Relaxed structures: Na5PF2

Hydrostatic pressure was applied to Na5PF2. The atoms and the lattice relaxed at each pressure.

Na5PF2 (P4/mmm), unstable to distortion according to a learned potential, relaxed in r2SCAN+D3(BJ) (VASP):
{"group": "P4/mmm", "cell": {"a": 4.523, "c": 7.735}, "sites": [["F", "2h", 0.5, 0.5, 0.2095], ["Na", "1d", 0.5, 0.5, 0.5], ["Na", "4i", 0, 0.5, 0.263], ["P", "1b", 0, 0, 0.5]]}

Na5PF2 (P4/mmm), unstable to distortion according to a learned potential, relaxed in PBE+D3(BJ) (VASP):
{"group": "P4/mmm", "cell": {"a": 4.544, "c": 7.752}, "sites": [["F", "2h", 0.5, 0.5, 0.2045], ["Na", "1d", 0.5, 0.5, 0.5], ["Na", "4i", 0, 0.5, 0.2613], ["P", "1b", 0, 0, 0.5]]}

Na5PF2 (P4/mmm), at 3 GPa, relaxed in r2SCAN+D3(BJ) (VASP):
{"group": "P4/mmm", "cell": {"a": 4.41, "c": 7.132}, "sites": [["F", "2h", 0.5, 0.5, 0.1909], ["Na", "1d", 0.5, 0.5, 0.5], ["Na", "4i", 0, 0.5, 0.2454], ["P", "1b", 0, 0, 0.5]]}

Na5PF2 (P4/mmm), at 3 GPa, relaxed in PBE+D3(BJ) (VASP):
{"group": "P4/mmm", "cell": {"a": 4.42, "c": 7.162}, "sites": [["F", "2h", 0.5, 0.5, 0.188], ["Na", "1d", 0.5, 0.5, 0.5], ["Na", "4i", 0, 0.5, 0.2439], ["P", "1b", 0, 0, 0.5]]}

Na5PF2 (P4/mmm), at 6 GPa, relaxed in r2SCAN+D3(BJ) (VASP):
{"group": "P4/mmm", "cell": {"a": 4.326, "c": 6.879}, "sites": [["F", "2h", 0.5, 0.5, 0.1847], ["Na", "1d", 0.5, 0.5, 0.5], ["Na", "4i", 0, 0.5, 0.2381], ["P", "1b", 0, 0, 0.5]]}

Na5PF2 (P4/mmm), at 6 GPa, relaxed in PBE+D3(BJ) (VASP):
{"group": "P4/mmm", "cell": {"a": 4.337, "c": 6.912}, "sites": [["F", "2h", 0.5, 0.5, 0.1828], ["Na", "1d", 0.5, 0.5, 0.5], ["Na", "4i", 0, 0.5, 0.237], ["P", "1b", 0, 0, 0.5]]}

Na5PF2 (P4/mmm), at 9 GPa, relaxed in r2SCAN+D3(BJ) (VASP):
{"group": "P4/mmm", "cell": {"a": 4.263, "c": 6.712}, "sites": [["F", "2h", 0.5, 0.5, 0.1817], ["Na", "1d", 0.5, 0.5, 0.5], ["Na", "4i", 0, 0.5, 0.2334], ["P", "1b", 0, 0, 0.5]]}

Na5PF2 (P4/mmm), at 9 GPa, relaxed in PBE+D3(BJ) (VASP):
{"group": "P4/mmm", "cell": {"a": 4.271, "c": 6.744}, "sites": [["F", "2h", 0.5, 0.5, 0.18], ["Na", "1d", 0.5, 0.5, 0.5], ["Na", "4i", 0, 0.5, 0.2325], ["P", "1b", 0, 0, 0.5]]}

Na5PF2 (P4/mmm), at 12 GPa, relaxed in r2SCAN+D3(BJ) (VASP):
{"group": "P4/mmm", "cell": {"a": 4.21, "c": 6.597}, "sites": [["F", "2h", 0.5, 0.5, 0.1798], ["Na", "1d", 0.5, 0.5, 0.5], ["Na", "4i", 0, 0.5, 0.2304], ["P", "1b", 0, 0, 0.5]]}
